Relaxed structures from a DFT study of these cases:
- a Si dangling bond (backed by three N) with P in place of the Si near the interface of SiO2 on Si3N4
- a Si dangling bond (backed by three N) near the interface of SiO2 on Si3N4

They can include metastable forms and reference structures, such as a clean host or a free molecule. Learned potentials proposed many of the starting structures, and made any amorphous part.

A periodic cell (H10N81O75PSi96, charge -2), relaxed in r2SCAN:
263
Lattice="11.3 0 0 0 11.3 0 0.0291 0.0511 25.4063" pbc="T T T"
O 6.29 10.084 0.107
Si 6.87 8.57 0.225
N 1.764 6.426 0.326
Si 3.213 9.662 0.308
O 10.517 10.544 0.298
O 8.987 5.889 0.365
N 10.704 7.826 0.416
Si 9.631 2.208 0.674
O 5.006 5.865 0.753
N 4.186 8.293 0.785
O 11.089 2.903 0.881
N 1.677 9.205 0.889
Si 1.16 1.976 1.033
Si 6.138 4.747 1.077
N 3.777 11.074 1.069
N 8.315 3.061 1.289
Si 3.475 3.809 1.333
Si 5.514 10.857 1.266
Si 10 6.587 1.428
N 6.279 0.989 1.569
O 2.554 2.51 1.644
N 5.093 3.461 1.681
N 9.263 0.815 1.791
N 6.639 7.894 1.794
Si 10.632 11.08 1.871
N 11.187 5.47 2
Si 1.511 6.095 1.963
Si 7.777 1.548 2.061
N 0.676 0.842 2.181
N 2.713 4.958 2.323
Si 5.037 8.332 2.348
N 7.112 5.238 2.431
Si 1.316 9.114 2.606
Si 5.509 2.098 2.69
Si 8.034 3.844 2.812
N 10.991 9.719 2.838
N 5.219 9.968 2.763
N 9.154 7.086 2.911
Si 3.763 10.916 2.867
Si 7.401 6.888 2.966
H 10.265 9.026 2.988
N 1.505 7.465 3.098
N 7.067 2.488 3.39
H 3.681 6.747 3.43
N 4.33 1.133 3.539
Si 10.975 4.597 3.48
N 2.39 10.112 3.529
N 0.876 3.403 3.712
N 4.408 7.41 3.653
Si 0.691 1.676 3.801
N 9.472 3.836 3.759
Si 2.414 4.217 3.842
H 9.725 1.903 4.112
N 10.441 1.256 4.409
N 11.174 5.976 4.645
Si 9.681 6.729 4.575
N 6.824 7.379 4.566
N 3.615 3.437 4.673
N 1.949 1.11 4.827
Si 1.413 6.812 4.779
Si 3.53 1.805 4.936
N 2.434 5.519 4.873
Si 1.887 10.699 5.116
N 8.467 5.574 5.162
Si 5.23 7.167 5.153
H 7.37 2.473 5.263
Si 9.018 4.016 5.491
N 0.305 10.428 5.68
Si 10.252 0.341 5.792
N 9.262 7.83 5.849
Si 7.783 6.878 5.93
N 8.037 2.719 5.998
N 4.914 5.655 5.972
Si 3.441 4.71 6.098
N 1.855 7.701 6.209
H 10.95 4.876 6.347
N 3.073 10.176 6.277
N 8.874 10.741 6.3
N 4.149 1.547 6.52
N 5.045 8.269 6.533
N 10.226 4.228 6.637
H 5.532 10.669 6.552
Si 3.344 8.536 6.799
Si 9.255 9.141 6.914
Si 4.266 11.214 7.035
N 10.736 0.902 7.301
Si 5.796 5.305 7.421
N 7.01 6.602 7.41
Si 0.339 10.675 7.386
Si 4.339 3.027 7.485
N 2.224 5.193 7.465
Si 7.409 2.528 7.61
N 6.052 3.587 7.668
Si 1.814 6.8 7.765
Si 6.303 8.169 7.847
N 7.661 9.206 7.751
Si 7.903 10.956 7.794
N 6.739 0.949 8.018
N 10.735 9.332 7.978
N 1.602 0.229 8.172
N 0.608 3.166 8.343
Si 10.277 3.797 8.259
N 3.14 7.741 8.343
Si 0.51 1.512 8.444
N 8.915 2.759 8.524
Si 2.011 4.048 8.711
N 4.9 5.591 8.843
N 4.171 11.06 8.772
N 3.35 3.022 8.94
N 0.584 7.022 8.992
N 8.877 11.206 9.188
Si 0.225 8.664 9.334
Si 5.603 0.567 9.432
Si 4.269 7.04 9.445
N 5.581 8.18 9.457
Si 2.563 11.068 9.494
Si 9.372 1.51 9.605
H 5.175 4.935 9.563
N 10.229 4.888 9.579
H 9.308 5.138 9.913
N 1.662 9.616 9.921
N 11.043 1.285 9.994
N 1.68 4.83 10.236
Si 0.246 5.776 10.201
N 6.496 10.633 10.254
N 5.204 1.747 10.474
Si 3.666 2.299 10.523
N 2.336 1.068 10.723
Si 8.043 11.198 10.67
Si 5.864 9.177 10.82
N 8.414 1.602 11.002
N 10.888 8.72 10.951
N 3.815 6.533 11.05
Si 0.64 0.924 11.383
Si 2.877 5.057 11.423
Si 1.158 9.276 11.515
P 9.871 7.544 11.642
N 3.594 3.54 11.809
N 11.152 6.345 11.834
O 7.011 8.758 11.946
N 4.457 9.224 11.91
N 8.705 10.778 12.239
Si 3.752 7.69 12.315
N 0.898 10.732 12.327
Si 9.068 1.199 12.496
N 2.032 8.096 12.469
N 10.762 1.658 12.62
O 2.184 5.503 12.845
O 5.642 4.76 12.929
Si 1.111 6.705 12.957
Si 7.421 9.976 12.98
N 6.083 11.103 13.057
N 9.678 8.165 13.233
Si 4.536 3.577 13.268
Si 4.599 10.293 13.304
H 10.268 8.974 13.404
O 3.245 11.157 13.564
O 8.048 1.663 13.705
O 5.402 2.299 13.718
N 4.677 7.086 13.745
Si 1.674 10.806 13.826
Si 6.036 6 13.878
O 7.497 6.769 13.851
Si 6.508 1.184 13.973
Si 0.113 1.959 14.137
O 1.214 3.135 14.195
Si 8.461 7.964 14.438
O 0.771 6.953 14.542
N 7.6 9.449 14.625
O 0.909 0.641 14.658
O 3.623 3.829 14.66
O 1.465 9.509 14.749
N 4.859 9.58 14.898
O 10.286 2.289 15.236
Si 4.517 7.952 15.227
O 6.23 5.22 15.306
Si 2.271 3.337 15.417
O 6.428 0.542 15.492
Si 1.51 8.074 15.463
Si 6.317 10.2 15.606
O 3.036 7.671 15.8
O 9.186 7.767 15.879
O 2.459 1.909 16.243
O 5.6 7.433 16.353
O 1.531 4.375 16.486
Si 6.339 6.02 16.694
Si 10.271 2.026 16.817
O 10.495 5.778 16.819
O 0.828 8.246 16.918
O 8.785 1.546 17.163
Si 9.325 6.827 17.18
O 6.211 9.958 17.232
Si 1.72 0.918 17.346
O 0.112 0.985 17.268
O 7.832 6.18 17.318
Si 0.215 4.679 17.419
O 1.995 10.592 17.483
O 10.599 3.371 17.626
O 5.513 5.142 17.735
Si 1.238 9.278 18.107
O 4.723 2.789 18.338
Si 8.003 1.784 18.543
O 7.315 3.254 18.585
O 9.699 7.554 18.6
Si 5.867 10.764 18.595
O 4.409 0.159 18.732
O 6.858 0.706 18.718
O 2.294 1.58 18.72
Si 5.835 3.912 18.708
O 11.12 9.751 18.747
O 0.597 5.158 18.905
Si 3.863 1.644 19.099
O 2.103 8.417 19.213
Si 10 8.865 19.518
O 9.076 1.482 19.708
O 8.577 9.588 19.758
O 6.05 9.834 19.922
O 5.747 4.602 20.162
O 3.839 6.547 20.186
Si 0.75 4.974 20.501
Si 2.516 7.464 20.48
O 3.959 2.115 20.643
O 1.854 3.804 20.688
Si 7.385 9.829 20.848
O 1.332 6.435 20.954
O 10.613 8.724 21.028
Si 4.843 5.596 21.061
Si 8.983 0.974 21.242
O 10.668 4.532 21.285
Si 3.143 3.229 21.483
O 7.677 11.311 21.495
O 10.251 11.341 21.604
O 2.907 8.433 21.728
O 3.997 4.529 21.948
O 5.806 6.52 21.943
O 8.965 2.395 22.027
O 7.292 8.682 21.99
Si 10.846 9.929 22.126
O 1.126 10.23 22.348
Si 10.058 3.529 22.457
O 2.666 2.425 22.774
Si 6.825 7.37 22.859
O 11.297 2.635 22.96
Si 2.187 9.171 22.966
O 8.101 6.442 23.254
O 10.13 9.423 23.474
Si 1.416 2.893 23.66
O 9.36 4.309 23.694
O 1.449 4.575 23.709
O 1.26 8.118 23.783
O 3.661 6.497 23.981
O 3.216 9.788 24.058
Si 8.34 5.333 24.437
N 6.11 7.736 24.363
Si 2.52 5.464 24.573
H 9.511 1.789 24.703
O 1.516 1.826 24.873
O 6.933 4.718 25
Si 4.703 7.108 25.106
Si 9.959 9.228 25.073
O 3.329 4.199 25.179
O 8.433 8.853 25.298
Si 1.06 7.95 25.382

A periodic cell (H10N81O75PSi96, charge +1, net moment 1 μB), relaxed in r2SCAN:
263
Lattice="11.3 0 0 0 11.3 0 0.0291 0.0511 25.4063" pbc="T T T"
O 6.304 10.137 0.143
Si 6.876 8.62 0.239
N 1.802 6.468 0.335
Si 3.211 9.728 0.305
O 10.51 10.581 0.304
O 8.992 5.891 0.382
N 10.72 7.86 0.428
Si 9.639 2.238 0.659
O 4.991 5.934 0.799
N 4.19 8.364 0.816
O 11.079 2.947 0.933
N 1.672 9.264 0.874
Si 1.152 2.016 1.048
Si 6.112 4.8 1.07
N 3.769 11.142 1.095
N 8.299 3.074 1.247
Si 3.475 3.825 1.32
Si 5.499 10.902 1.279
Si 10.019 6.609 1.401
N 6.251 1.034 1.604
O 2.549 2.54 1.679
N 5.085 3.512 1.725
N 9.265 0.858 1.829
N 6.639 7.965 1.841
Si 10.627 11.112 1.86
Si 7.766 1.577 2.039
N 11.217 5.512 1.997
Si 1.543 6.135 1.954
N 0.664 0.887 2.217
N 2.726 4.963 2.338
N 7.112 5.267 2.423
Si 5.033 8.41 2.373
Si 1.307 9.189 2.569
Si 5.515 2.152 2.719
Si 8.037 3.87 2.746
N 5.204 10.048 2.807
Si 7.405 6.905 2.933
N 9.156 7.074 2.928
H 10.268 9.048 2.925
N 10.98 9.767 2.852
Si 3.755 11.014 2.889
N 1.488 7.541 3.071
N 7.088 2.535 3.388
Si 10.986 4.628 3.44
H 3.685 6.83 3.463
N 2.378 10.181 3.514
N 4.304 1.264 3.639
N 0.874 3.436 3.749
N 9.475 3.88 3.703
N 4.437 7.464 3.696
Si 0.698 1.702 3.827
H 9.681 1.539 3.862
Si 2.389 4.244 3.85
N 10.452 1.318 4.47
Si 9.694 6.743 4.562
N 6.867 7.239 4.609
N 2.435 5.672 4.734
N 11.182 5.997 4.653
Si 1.368 6.927 4.717
N 1.941 1.142 4.909
N 3.425 3.518 5.003
Si 3.514 1.855 5.11
Si 1.884 10.711 5.098
H 7.388 2.396 5.193
Si 5.252 7.159 5.175
N 8.544 5.521 5.287
Si 9.041 3.895 5.399
N 0.321 10.392 5.681
Si 10.279 0.3 5.777
N 9.273 7.789 5.875
N 8.033 2.658 5.951
Si 3.3 4.978 5.974
N 4.865 5.645 6.049
Si 7.816 6.84 6
N 1.855 7.71 6.204
N 3.073 10.146 6.237
H 10.92 4.888 6.28
N 8.91 10.685 6.278
H 5.544 10.665 6.444
N 5.08 8.26 6.544
N 10.207 4.232 6.599
N 4.165 1.532 6.691
Si 3.361 8.526 6.785
Si 9.297 9.101 6.925
Si 4.272 11.132 6.985
N 10.74 0.866 7.295
N 2.256 5.182 7.375
N 7.001 6.549 7.446
Si 0.36 10.646 7.384
Si 5.782 5.263 7.469
Si 7.439 2.477 7.554
N 6.048 3.539 7.659
Si 1.816 6.816 7.741
N 7.694 9.165 7.761
Si 7.97 10.906 7.761
N 6.779 0.869 7.926
Si 6.325 8.141 7.881
N 10.75 9.307 7.977
Si 4.649 2.549 8.096
N 1.624 0.22 8.159
N 0.545 3.187 8.255
Si 10.217 3.814 8.259
N 3.166 7.701 8.318
Si 0.516 1.503 8.408
N 8.905 2.731 8.494
Si 1.939 4.085 8.639
N 4.201 10.845 8.712
N 3.231 3.087 8.882
N 4.883 5.541 8.875
N 0.577 6.979 8.947
N 8.878 11.195 9.19
Si 5.646 0.377 9.255
Si 0.224 8.625 9.333
Si 4.281 7.025 9.457
N 5.604 8.154 9.476
Si 2.582 10.977 9.457
Si 9.391 1.495 9.605
N 10.187 4.902 9.563
H 5.246 4.988 9.645
N 5.075 1.869 9.716
N 1.668 9.561 9.895
N 11.083 1.312 9.973
H 9.289 5.061 10.002
N 1.668 4.829 10.174
Si 0.224 5.769 10.202
N 6.469 10.655 10.296
Si 3.549 2.311 10.434
N 2.4 1.006 10.683
Si 8.051 11.197 10.686
N 10.897 8.681 10.941
Si 5.865 9.15 10.858
N 8.425 1.604 10.992
N 3.821 6.511 11.04
Si 0.639 0.888 11.393
Si 2.891 5.035 11.37
Si 1.172 9.23 11.509
N 3.651 3.496 11.718
P 9.861 7.522 11.662
N 11.151 6.313 11.826
O 7.047 8.759 11.931
N 4.46 9.196 11.913
N 8.711 10.777 12.233
Si 3.76 7.658 12.33
N 0.939 10.704 12.294
N 2.035 8.04 12.435
Si 9.078 1.195 12.505
N 10.779 1.63 12.602
O 2.18 5.429 12.787
O 5.614 4.754 12.907
Si 1.125 6.651 12.954
Si 7.439 9.961 13.001
N 6.089 11.086 13.032
N 9.672 8.138 13.236
Si 4.537 3.559 13.259
Si 4.612 10.266 13.326
H 10.335 8.87 13.475
O 3.259 11.142 13.539
O 5.41 2.258 13.601
O 8.045 1.656 13.691
N 4.665 7.063 13.743
O 7.479 6.763 13.839
Si 1.693 10.775 13.824
Si 6.03 5.978 13.887
Si 6.511 1.161 13.972
Si 0.119 1.929 14.143
O 1.222 3.1 14.178
O 0.804 6.91 14.529
Si 8.453 7.938 14.458
O 0.903 0.597 14.636
O 3.617 3.78 14.618
N 7.601 9.438 14.632
O 1.492 9.451 14.697
N 4.869 9.556 14.897
O 10.273 2.247 15.213
Si 4.525 7.928 15.24
O 6.224 5.183 15.296
Si 2.267 3.305 15.419
O 6.411 0.527 15.477
Si 1.522 8.041 15.473
Si 6.316 10.184 15.636
O 3.048 7.641 15.811
O 9.195 7.752 15.878
O 2.457 1.879 16.226
O 5.64 7.41 16.321
O 1.544 4.363 16.464
Si 6.358 5.986 16.692
Si 10.261 2.016 16.81
O 10.531 5.79 16.814
O 0.825 8.247 16.904
O 0.109 0.979 17.25
O 8.771 1.554 17.155
Si 9.342 6.812 17.189
O 6.192 9.952 17.245
O 7.856 6.143 17.291
Si 1.715 0.909 17.359
Si 0.231 4.673 17.416
O 1.992 10.585 17.473
O 10.602 3.373 17.587
O 5.513 5.139 17.735
Si 1.233 9.275 18.108
O 4.711 2.8 18.357
Si 7.995 1.79 18.543
O 7.306 3.258 18.591
O 9.693 7.549 18.605
Si 5.854 10.771 18.614
O 4.398 0.167 18.741
O 6.856 0.704 18.706
O 2.284 1.589 18.719
Si 5.829 3.916 18.727
O 11.111 9.744 18.737
O 0.614 5.135 18.903
Si 3.852 1.652 19.115
O 2.102 8.417 19.205
Si 9.994 8.866 19.522
O 9.075 1.493 19.702
O 8.571 9.583 19.768
O 6.042 9.84 19.935
O 5.748 4.621 20.174
O 3.848 6.566 20.203
Si 0.751 4.984 20.505
Si 2.519 7.476 20.48
O 3.945 2.118 20.66
O 1.844 3.809 20.723
Si 7.381 9.845 20.854
O 1.333 6.447 20.951
O 10.619 8.742 21.032
Si 4.845 5.611 21.077
Si 8.977 0.992 21.237
O 10.663 4.555 21.294
Si 3.145 3.241 21.499
O 7.674 11.328 21.495
O 10.246 0.064 21.614
O 2.904 8.458 21.725
O 8.96 2.412 22.027
O 3.995 4.545 21.966
O 5.801 6.528 21.983
O 7.283 8.712 22.014
Si 10.844 9.952 22.119
O 1.121 10.261 22.367
Si 10.045 3.55 22.45
O 2.67 2.45 22.805
Si 6.82 7.402 22.869
O 11.281 2.667 22.989
Si 2.194 9.206 22.955
O 8.103 6.489 23.286
O 10.128 9.441 23.479
Si 1.408 2.922 23.661
O 9.338 4.316 23.706
O 1.448 4.605 23.742
O 1.277 8.142 23.784
O 3.679 6.542 23.996
O 3.223 9.824 24.064
Si 8.333 5.356 24.433
N 6.118 7.779 24.395
Si 2.541 5.496 24.561
H 9.559 1.772 24.706
O 1.502 1.869 24.899
O 6.913 4.767 25.016
Si 4.702 7.167 25.124
Si 9.963 9.258 25.065
O 3.361 4.235 25.18
Si 1.077 7.984 25.372
O 8.449 8.883 25.366

A periodic cell (H10N81O75PSi96, charge +1, net moment 1 μB), relaxed in r2SCAN:
263
Lattice="11.3 0 0 0 11.3 0 0.0291 0.0511 25.4063" pbc="T T T"
O 6.3 10.152 0.138
Si 6.87 8.632 0.235
N 1.793 6.47 0.335
Si 3.211 9.738 0.305
O 10.507 10.591 0.311
O 8.998 5.898 0.367
N 10.718 7.867 0.421
Si 9.627 2.257 0.678
O 4.992 5.932 0.788
N 4.184 8.371 0.807
O 11.082 2.947 0.929
N 1.672 9.27 0.872
Si 1.154 2.019 1.049
Si 6.123 4.807 1.077
N 3.771 11.154 1.091
N 8.3 3.102 1.289
Si 3.478 3.833 1.323
Si 5.506 10.919 1.282
Si 10.009 6.62 1.401
N 6.263 1.045 1.623
O 2.552 2.545 1.676
N 5.087 3.52 1.727
N 9.261 0.87 1.82
N 6.627 7.973 1.824
Si 10.618 11.127 1.872
N 11.203 5.51 1.999
Si 1.525 6.133 1.955
Si 7.774 1.599 2.074
N 0.674 0.885 2.213
N 2.719 4.97 2.339
N 7.106 5.289 2.43
Si 5.027 8.42 2.364
Si 1.298 9.193 2.567
Si 5.517 2.165 2.728
Si 8.033 3.898 2.797
N 5.201 10.057 2.802
Si 7.391 6.932 2.944
N 9.148 7.113 2.897
H 10.264 9.055 2.932
N 10.977 9.774 2.852
Si 3.753 11.021 2.883
N 1.471 7.544 3.072
N 7.076 2.552 3.418
Si 10.977 4.615 3.447
H 3.628 6.875 3.453
N 2.378 10.182 3.512
N 4.302 1.269 3.639
N 0.875 3.428 3.744
N 9.489 3.848 3.737
N 4.396 7.486 3.681
Si 0.704 1.697 3.821
Si 2.38 4.244 3.848
H 9.714 1.853 4.067
N 10.458 1.288 4.447
Si 9.652 6.72 4.53
N 11.155 5.994 4.645
N 6.821 7.383 4.584
N 2.408 5.668 4.741
Si 1.334 6.919 4.714
N 1.947 1.141 4.91
N 3.428 3.523 4.999
Si 3.515 1.86 5.104
N 8.435 5.551 5.119
Si 5.235 7.207 5.148
Si 1.882 10.715 5.089
H 7.418 2.452 5.207
Si 9.026 4.016 5.452
N 0.315 10.407 5.674
Si 10.27 0.313 5.772
Si 7.779 6.84 5.922
N 9.263 7.775 5.854
N 8.063 2.704 5.969
Si 3.303 4.983 5.961
N 4.859 5.666 6.026
N 1.839 7.699 6.215
N 3.056 10.144 6.246
N 8.91 10.684 6.278
H 10.855 4.99 6.361
H 5.544 10.673 6.424
N 5.051 8.271 6.558
N 4.16 1.533 6.697
N 10.169 4.303 6.659
Si 3.343 8.523 6.793
Si 9.277 9.083 6.887
Si 4.271 11.129 6.969
N 10.727 0.86 7.312
N 2.268 5.166 7.385
Si 5.786 5.27 7.432
N 6.998 6.552 7.404
Si 0.352 10.65 7.371
Si 7.458 2.49 7.553
N 6.052 3.541 7.657
Si 1.822 6.791 7.732
Si 6.318 8.132 7.847
N 7.687 9.162 7.755
Si 7.973 10.896 7.75
N 6.793 0.869 7.929
N 10.752 9.298 7.965
Si 4.66 2.551 8.091
N 1.619 0.21 8.161
Si 10.23 3.805 8.247
N 0.563 3.166 8.303
N 3.146 7.695 8.335
Si 0.516 1.498 8.414
N 8.915 2.721 8.528
Si 1.944 4.062 8.64
N 4.209 10.84 8.707
N 3.25 3.087 8.901
N 4.891 5.538 8.852
N 0.571 6.956 8.956
Si 5.658 0.374 9.241
N 8.878 11.165 9.194
Si 0.247 8.614 9.283
Si 4.285 7.01 9.438
Si 2.595 10.976 9.437
N 5.604 8.142 9.464
Si 9.4 1.464 9.598
N 10.173 4.895 9.6
H 5.27 4.984 9.613
N 5.09 1.861 9.72
N 1.673 9.546 9.884
N 11.083 1.268 9.985
H 9.401 4.706 10.225
N 1.679 4.831 10.188
Si 0.226 5.738 10.18
N 6.464 10.65 10.305
Si 3.565 2.295 10.431
N 2.412 0.985 10.69
Si 8.052 11.176 10.678
Si 5.858 9.139 10.831
N 10.896 8.687 10.917
N 8.437 1.571 11.002
N 3.847 6.487 11.039
Si 0.651 0.87 11.385
Si 2.913 5.015 11.362
Si 1.226 9.226 11.494
N 3.663 3.478 11.727
P 10.065 7.572 11.764
N 11.135 6.294 11.867
O 7.043 8.737 11.917
N 4.459 9.183 11.913
N 8.711 10.736 12.242
Si 3.789 7.633 12.318
N 0.947 10.672 12.298
N 2.039 8 12.41
Si 9.089 1.165 12.508
N 10.789 1.595 12.613
O 2.186 5.398 12.787
O 5.633 4.736 12.908
Si 1.169 6.626 12.994
Si 7.399 9.954 12.986
N 6.077 11.08 13.032
N 9.703 8.199 13.241
H 9.926 9.199 13.182
Si 4.546 3.544 13.26
Si 4.602 10.256 13.324
O 3.259 11.143 13.539
O 5.425 2.251 13.615
O 8.058 1.623 13.698
N 4.688 7.047 13.741
O 7.519 6.74 13.815
Si 1.7 10.755 13.834
Si 6.051 5.958 13.883
Si 6.518 1.149 13.978
Si 0.129 1.901 14.151
O 1.247 3.058 14.168
Si 8.438 7.928 14.48
O 3.629 3.772 14.621
O 0.827 6.89 14.552
N 7.595 9.419 14.616
O 0.89 0.555 14.65
O 1.554 9.417 14.69
N 4.868 9.54 14.892
O 10.29 2.249 15.217
Si 4.54 7.909 15.24
O 6.264 5.174 15.292
Si 2.28 3.282 15.419
O 6.417 0.508 15.478
Si 1.549 8.027 15.496
Si 6.306 10.171 15.643
O 3.071 7.602 15.821
O 9.209 7.723 15.867
O 2.467 1.856 16.222
O 5.674 7.401 16.304
O 1.547 4.341 16.453
Si 6.379 5.972 16.695
Si 10.268 2.014 16.817
O 10.549 5.781 16.81
O 0.839 8.244 16.911
O 8.774 1.556 17.144
Si 9.361 6.796 17.201
O 6.182 9.936 17.246
O 0.116 0.976 17.252
O 7.873 6.132 17.296
Si 1.722 0.901 17.367
Si 0.246 4.661 17.422
O 1.996 10.577 17.475
O 10.606 3.37 17.594
O 5.518 5.128 17.721
Si 1.24 9.273 18.124
O 4.71 2.798 18.354
Si 7.997 1.785 18.537
O 7.305 3.252 18.583
O 9.709 7.547 18.601
Si 5.853 10.767 18.618
O 4.399 0.166 18.738
O 6.858 0.696 18.679
O 2.288 1.589 18.72
Si 5.829 3.911 18.728
O 11.113 9.741 18.736
O 0.634 5.134 18.9
Si 3.856 1.651 19.122
O 2.111 8.416 19.211
Si 9.997 8.865 19.531
O 9.079 1.484 19.689
O 8.568 9.573 19.757
O 6.045 9.839 19.936
O 5.753 4.628 20.165
O 3.849 6.561 20.2
Si 0.763 4.981 20.508
Si 2.526 7.475 20.491
O 3.955 2.116 20.663
O 1.863 3.812 20.713
O 1.335 6.449 20.949
Si 7.387 9.842 20.855
O 10.62 8.741 21.035
Si 4.852 5.613 21.079
Si 8.987 0.992 21.231
O 10.672 4.551 21.281
Si 3.154 3.241 21.505
O 7.68 11.33 21.48
O 10.254 0.06 21.596
O 2.913 8.459 21.728
O 8.969 2.414 22.01
O 4.011 4.541 21.966
O 5.806 6.539 21.971
O 7.291 8.713 22.011
Si 10.851 9.955 22.125
Si 10.051 3.552 22.448
O 1.13 10.261 22.351
O 2.671 2.45 22.804
Si 6.821 7.405 22.874
O 11.289 2.67 22.981
Si 2.2 9.211 22.96
O 8.1 6.488 23.278
O 10.135 9.457 23.482
Si 1.411 2.927 23.666
O 9.337 4.324 23.689
O 1.453 4.611 23.73
O 1.281 8.149 23.782
O 3.674 6.546 23.994
O 3.223 9.84 24.061
Si 8.333 5.359 24.431
N 6.111 7.791 24.387
Si 2.537 5.502 24.566
H 9.528 1.821 24.714
O 1.506 1.873 24.898
O 6.917 4.766 25.013
Si 4.7 7.171 25.123
Si 9.961 9.27 25.073
O 3.352 4.238 25.181
O 8.442 8.891 25.345
Si 1.074 7.991 25.373
